Relaxed structures: CoNiAs

One point defect at a time was put into CoNiAs: As-on-Co antisite; As vacancy; Ni-on-As antisite. The perfect cell has 24 atoms. Its lattice was held, and the atoms relaxed.

CoNiAs (Pnma), relaxed in PBEsol:
{"group": "Pnma", "cell": {"a": 5.967, "b": 3.49, "c": 6.797}, "sites": [["As", "4c", 0.2417, 0.75, 0.8733], ["Co", "4c", 0.1388, 0.25, 0.066], ["Ni", "4c", 0.0352, 0.25, 0.6618]]}

A neutral As-on-Co antisite in CoNiAs (Pnma), 24-atom cell, relaxed in PBEsol:
24
Lattice="-5.9669 3.49 0 5.9669 3.49 0 0 -3.49 -6.7975" pbc="T T T"
As -1.397 -2.618 -6.749
Co -0.486 -0.598 -6.394
Co -0.486 2.343 -6.394
As 1.694 -0.942 -6.054
As 1.694 2.687 -6.054
Ni -2.611 0.873 -5.811
Ni 2.707 0.873 -5.171
Ni -5.73 0.873 -4.971
As -1.465 -0.748 -4.38
Ni 0.221 0.873 -4.409
As -1.465 2.493 -4.38
Co -3.729 2.304 -3.816
Co 2.237 2.931 -3.816
Co 4.13 0.873 -3.172
As 0.595 4.363 -2.787
As 1.629 0.873 -2.712
As -2.762 0.873 -2.243
Ni -0.716 -0.433 -2.125
Ni -0.716 2.178 -2.125
Ni 2.854 2.296 -1.294
Ni -3.112 2.939 -1.294
As -1.315 4.363 -0.985
Co 0.883 0.873 -0.582
Co 1.378 4.363 -0.649

A neutral As vacancy in CoNiAs (Pnma), 24-atom cell, spin-polarized, relaxed in PBEsol:
23
Lattice="-5.9669 3.49 0 5.9669 3.49 0 0 -3.49 -6.7975" pbc="T T T"
Co -0.978 -1.073 -6.493
Co -0.978 2.818 -6.493
As 1.372 -0.974 -5.949
As 1.372 2.719 -5.949
Ni -2.738 0.873 -5.716
Ni 3.102 0.873 -5.687
Ni 0.241 0.873 -4.51
Ni 0.19 4.363 -4.5
As -1.501 -0.818 -4.265
As -1.501 2.563 -4.265
Co -3.752 2.545 -3.856
Co 2.215 2.69 -3.856
Co 3.843 0.873 -2.984
Co -1.851 0.873 -2.557
As 1.555 0.873 -2.592
As 1.73 4.363 -2.418
Ni -0.113 -0.983 -2.299
Ni -0.113 2.728 -2.299
Ni 2.712 2.567 -1.086
Ni -3.255 2.668 -1.086
As -1.43 4.363 -0.866
Co 0.508 0.873 -0.625
Co 0.81 4.363 -0.357

A neutral Ni-on-As antisite in CoNiAs (Pnma), 24-atom cell, spin-polarized, relaxed in PBEsol:
24
Lattice="-5.9669 3.49 0 5.9669 3.49 0 0 -3.49 -6.7975" pbc="T T T"
Co -0.823 -0.902 -6.37
Co -0.823 2.647 -6.37
As 1.464 -0.897 -5.932
As 1.464 2.642 -5.932
Ni -2.75 0.873 -5.676
Ni 3.197 0.873 -5.636
Ni 0.229 0.873 -4.554
Ni 0.234 4.363 -4.488
As -1.516 -0.923 -4.267
As -1.516 2.668 -4.267
Co -3.802 2.612 -3.832
Co 2.165 2.623 -3.832
Co -2.101 0.873 -3.045
Co 3.794 0.873 -2.918
As 1.49 0.873 -2.54
As 1.6 4.363 -2.508
Ni -0.211 -0.885 -2.264
Ni -0.211 2.63 -2.264
Ni 2.731 2.571 -1.117
Ni -3.236 2.664 -1.117
Ni -1.544 0.873 -0.921
As -1.421 4.363 -0.846
Co 0.721 0.873 -0.457
Co 0.864 4.363 -0.419
